Relaxed surfaces of PdNi2 (Immm)

Miller indices refer to the conventional cell with roughly a = 2.6 Å, b = 7.7 Å, c = 3.6 Å. A slab's termination, or an adsorbate's site, needn't be the most stable one. Unless it was free, the lattice is the bulk crystal's, which may come from another functional.

A (101) slab (10 Ni and 5 Pd atoms, net moment 10.2 μB), relaxed in r2SCAN:
15
Lattice="4.3992 0 0 -2.1996 3.9312 0 0 0 22.7077" pbc="T T F"
Pd 4.371 0 7.073
Ni 2.111 1.371 7.217
Ni -0.089 2.56 7.217
Ni 0.618 1.351 9.238
Ni 2.818 2.58 9.238
Pd 2.84 0 9.26
Pd 1.263 0 11.354
Ni 3.463 1.382 11.354
Ni 1.263 2.55 11.354
Pd 4.086 0 13.448
Ni 1.908 1.351 13.47
Ni -0.291 2.58 13.47
Ni 0.416 1.371 15.491
Ni 2.616 2.56 15.491
Pd 2.555 0 15.635

A (031) slab (10 Ni and 5 Pd atoms, net moment 10.4 μB), relaxed in r2SCAN:
15
Lattice="2.6263 0 0 1.3131 6.5938 0 0 0 22.7922" pbc="T T F"
Pd 1.313 0.931 7.148
Ni 2.626 3.174 7.209
Ni 1.313 5.264 7.245
Ni 2.626 6.004 9.219
Ni 2.626 1.54 9.3
Pd 1.313 3.78 9.331
Ni 1.313 2.215 11.317
Pd 0 0 11.396
Ni 2.626 4.379 11.475
Pd 2.626 2.813 13.461
Ni 1.313 5.054 13.492
Ni 1.313 0.59 13.573
Ni 2.626 1.33 15.547
Ni 1.313 3.42 15.583
Pd 2.626 5.663 15.644

A (011) slab (8 Ni and 4 Pd atoms, net moment 7.9 μB), relaxed in r2SCAN:
12
Lattice="2.6263 0 0 1.3131 4.3091 0 0 0 26.0368" pbc="T T F"
Ni 2.626 2.324 7.326
Pd 1.313 4.301 8.103
Ni 1.313 1.93 9.277
Ni 2.626 3.788 10.336
Pd 2.626 1.446 11.428
Ni 1.313 3.426 12.425
Ni 1.313 0.91 13.612
Pd 2.626 2.89 14.608
Ni 2.626 0.547 15.701
Ni 1.313 2.406 16.76
Pd 1.313 0.035 17.934
Ni 2.626 2.012 18.711

A (051) slab (32 Ni and 16 Pd atoms, net moment 32.6 μB), relaxed in r2SCAN:
48
Lattice="2.6263 0 0 0 19.3183 0 0 0 25.7709" pbc="T T F"
Pd 0 0.031 7.25
Ni 1.313 17.171 7.704
Ni 0 7.438 7.752
Ni 1.313 5.42 8.125
Ni 0 15.127 8.089
Pd 0 3.262 8.543
Pd 1.313 12.925 8.497
Ni 0 10.739 9.024
Ni 1.313 1.112 9.17
Ni 1.313 8.745 9.321
Ni 0 18.324 9.531
Pd 0 6.564 10.045
Pd 1.313 16.134 10.036
Ni 1.313 4.333 10.533
Ni 0 13.928 10.485
Ni 1.313 11.807 10.833
Ni 0 2.206 10.918
Pd 0 9.622 11.384
Pd 1.313 0.05 11.515
Ni 1.313 7.466 12.032
Ni 0 17.186 11.967
Ni 1.313 15.021 12.306
Ni 0 5.417 12.383
Pd 0 12.857 12.848
Pd 1.313 3.273 12.923
Ni 1.313 10.714 13.388
Ni 0 1.109 13.465
Ni 0 8.665 13.739
Ni 1.313 18.263 13.804
Pd 0 16.08 14.256
Pd 1.313 6.508 14.387
Ni 0 4.324 14.937
Ni 1.313 13.924 14.853
Ni 0 11.797 15.238
Ni 1.313 2.202 15.286
Pd 1.313 9.566 15.726
Pd 0 19.315 15.735
Ni 1.313 17.125 16.24
Ni 0 7.385 16.45
Ni 0 15.019 16.601
Ni 1.313 5.391 16.747
Pd 1.313 12.868 17.228
Pd 0 3.205 17.274
Ni 0 10.71 17.646
Ni 1.313 1.003 17.682
Ni 1.313 8.692 18.018
Ni 0 18.278 18.067
Pd 1.313 16.099 18.521
